Relaxed structures: Fm-3m Al(100) on Fm-3m Fe3Si(100)

10 cells of Al(100) on 5 of Fe3Si(100), with [021] along [01-3]; the film is strained by −0.3% and −0.3% in the plane and +0.5% along its normal. The learned potential PET-MAD placed the film on the substrate, for up to three pairs of terminations. DFT then relaxed up to 6 Å on each side of the interface, with the rest of the substrate held and the rest of the film rigid, and the same atoms of each slab alone.

The interface (Al60Fe75Si25), relaxed in r2SCAN+rVV10:
160
Lattice="3.9658 7.9316 0 -7.9316 3.9658 0 0 0 38.4" pbc="T T F"
Si 0 0 6.838
Fe -1.983 1.983 6.838
Si -3.966 3.966 6.838
Si 0 3.966 6.838
Fe -5.949 5.949 6.838
Fe -1.983 5.949 6.838
Fe 1.983 5.949 6.838
Si -3.966 7.932 6.838
Si 0 7.932 6.838
Fe -1.983 9.915 6.838
Fe -3.966 1.983 8.24
Fe 0 1.983 8.24
Fe -5.949 3.966 8.24
Fe -1.983 3.966 8.24
Fe 1.983 3.966 8.24
Fe -3.966 5.949 8.24
Fe 0 5.949 8.24
Fe -1.983 7.932 8.24
Fe 1.983 7.932 8.24
Fe -3.966 9.915 8.24
Fe 0 0 9.642
Si -1.983 1.983 9.642
Fe -3.966 3.966 9.642
Fe 0 3.966 9.642
Si -5.949 5.949 9.642
Si -1.983 5.949 9.642
Si 1.983 5.949 9.642
Fe -3.966 7.932 9.642
Fe 0 7.932 9.642
Si -1.983 9.915 9.642
Fe -3.966 1.983 11.044
Fe 0 1.983 11.044
Fe -5.949 3.966 11.044
Fe -1.983 3.966 11.044
Fe 1.983 3.966 11.044
Fe -3.966 5.949 11.044
Fe 0 5.949 11.044
Fe -1.983 7.932 11.044
Fe 1.983 7.932 11.044
Fe -3.966 9.915 11.044
Si 0 0 12.446
Fe -1.983 1.983 12.446
Si -3.966 3.966 12.446
Si 0 3.966 12.446
Fe -5.949 5.949 12.446
Fe -1.983 5.949 12.446
Fe 1.983 5.949 12.446
Si -3.966 7.932 12.446
Si 0 7.932 12.446
Fe -1.983 9.915 12.446
Fe -3.966 1.983 13.848
Fe 0 1.983 13.848
Fe -5.949 3.966 13.848
Fe -1.983 3.966 13.848
Fe 1.983 3.966 13.848
Fe -3.966 5.949 13.848
Fe 0 5.949 13.848
Fe -1.983 7.932 13.848
Fe 1.983 7.932 13.848
Fe -3.966 9.915 13.848
Fe 0.001 0.001 15.267
Si -1.982 1.983 15.261
Fe -3.965 3.967 15.267
Fe 0 3.967 15.266
Si 1.984 5.949 15.261
Si -5.946 5.951 15.259
Si -1.984 5.95 15.261
Fe -3.965 7.933 15.267
Fe 0.001 7.933 15.268
Si -1.982 9.916 15.262
Fe -3.962 1.987 16.671
Fe 0.003 1.988 16.67
Fe -5.949 3.967 16.67
Fe -1.981 3.968 16.672
Fe -0.002 5.948 16.67
Fe -3.963 5.95 16.672
Fe -5.945 7.935 16.672
Fe -1.983 7.937 16.671
Fe 1.988 7.931 16.67
Fe -3.965 9.916 16.673
Si 0.005 7.938 18.032
Si -0.003 0.003 18.055
Fe -1.971 1.986 18.084
Si -3.965 3.961 18.052
Si 0.001 3.977 18.059
Fe 1.982 5.945 18.082
Fe -5.943 5.956 18.056
Fe -1.989 5.954 18.081
Si -3.954 7.935 18.056
Fe -1.98 9.925 18.089
Fe 0.044 1.989 19.5
Fe -5.947 4.013 19.497
Fe -1.991 3.979 19.495
Fe -3.992 5.944 19.514
Fe 0 5.988 19.497
Fe -5.937 7.9 19.509
Fe -1.942 7.932 19.501
Fe 1.964 7.931 19.512
Fe -3.975 9.929 19.494
Fe 0.013 9.888 19.509
Al -1.949 2.007 20.987
Al -0.008 3.992 21.043
Al 1.986 5.926 21.013
Al -1.99 5.961 21.028
Al -3.932 7.96 21.048
Al -1.989 9.94 20.98
Al -0.012 0.01 21.091
Al -3.958 3.934 21.082
Al -5.933 5.954 21.157
Al 0.026 7.943 21.235
Al -1.741 4.179 23.283
Al -3.711 10.121 23.283
Al 1.084 3.825 23.473
Al -7.27 5.011 23.5
Al 1.435 6.613 23.532
Al -1.331 6.979 23.495
Al -0.904 9.775 23.453
Al -2.117 1.413 23.557
Al -4.523 4.636 23.554
Al -4.101 7.36 23.584
Al -0.527 2.648 25.438
Al -6.093 3.412 25.432
Al -0.138 5.398 25.431
Al -2.501 8.592 25.439
Al -3.294 3.033 25.452
Al -2.89 5.782 25.468
Al -5.695 6.207 25.516
Al 3.058 7.772 25.46
Al 0.257 8.186 25.504
Al -5.271 8.99 25.457
Al -2.111 1.442 27.47
Al 1.061 3.821 27.47
Al -1.715 4.218 27.47
Al -4.491 4.614 27.47
Al -7.267 5.011 27.47
Al 1.458 6.597 27.47
Al -1.318 6.994 27.47
Al -4.094 7.391 27.47
Al -0.922 9.77 27.47
Al -3.698 10.166 27.47
Al -0.527 2.63 29.488
Al -3.303 3.027 29.488
Al -6.079 3.424 29.488
Al -0.13 5.407 29.488
Al -2.907 5.803 29.488
Al -5.683 6.2 29.488
Al 3.042 7.786 29.488
Al 0.266 8.183 29.488
Al -2.51 8.579 29.488
Al -5.286 8.976 29.488
Al -2.113 1.439 31.523
Al 1.06 3.818 31.523
Al -1.717 4.215 31.523
Al -4.493 4.611 31.523
Al -7.269 5.008 31.523
Al 1.456 6.594 31.523
Al -1.32 6.991 31.523
Al -4.096 7.387 31.523
Al -0.923 9.767 31.523
Al -3.699 10.164 31.523

The strained slab of Fm-3m Al(100) alone (Al60), relaxed in r2SCAN+rVV10:
60
Lattice="3.9658 7.9316 0 -7.9316 3.9658 0 0 0 24" pbc="T T F"
Al -0.512 2.64 7.06
Al -3.289 3.036 7.06
Al -6.065 3.433 7.06
Al -0.116 5.416 7.06
Al -2.892 5.812 7.06
Al -5.668 6.209 7.06
Al 3.057 7.795 7.06
Al 0.281 8.192 7.06
Al -2.495 8.588 7.06
Al -5.271 8.985 7.06
Al -2.099 1.45 9.031
Al 1.074 3.829 9.031
Al -1.702 4.226 9.031
Al -4.478 4.623 9.031
Al -7.254 5.019 9.031
Al 1.471 6.606 9.031
Al -1.306 7.002 9.031
Al -4.082 7.399 9.031
Al -0.909 9.778 9.031
Al -3.685 10.175 9.031
Al -0.512 2.64 11.048
Al -3.288 3.037 11.048
Al -6.064 3.433 11.048
Al -0.116 5.416 11.049
Al -2.892 5.813 11.049
Al -5.668 6.209 11.048
Al 3.057 7.795 11.048
Al 0.281 8.192 11.048
Al -2.495 8.589 11.048
Al -5.271 8.985 11.048
Al -2.099 1.45 13.012
Al 1.074 3.83 13.012
Al -1.702 4.226 13.012
Al -4.478 4.623 13.012
Al -7.254 5.02 13.012
Al 1.471 6.606 13.012
Al -1.305 7.003 13.012
Al -4.081 7.399 13.012
Al -0.909 9.779 13.012
Al -3.685 10.175 13.012
Al -0.514 2.639 15.031
Al -3.29 3.036 15.031
Al -6.066 3.432 15.031
Al -0.118 5.415 15.031
Al -2.894 5.812 15.031
Al -5.67 6.208 15.031
Al 3.055 7.795 15.031
Al 0.279 8.191 15.031
Al -2.497 8.588 15.031
Al -5.273 8.985 15.031
Al -2.1 1.448 17.065
Al 1.073 3.827 17.065
Al -1.704 4.224 17.065
Al -4.48 4.62 17.065
Al -7.256 5.017 17.065
Al 1.469 6.603 17.065
Al -1.307 7 17.065
Al -4.083 7.396 17.065
Al -0.91 9.776 17.065
Al -3.686 10.172 17.065
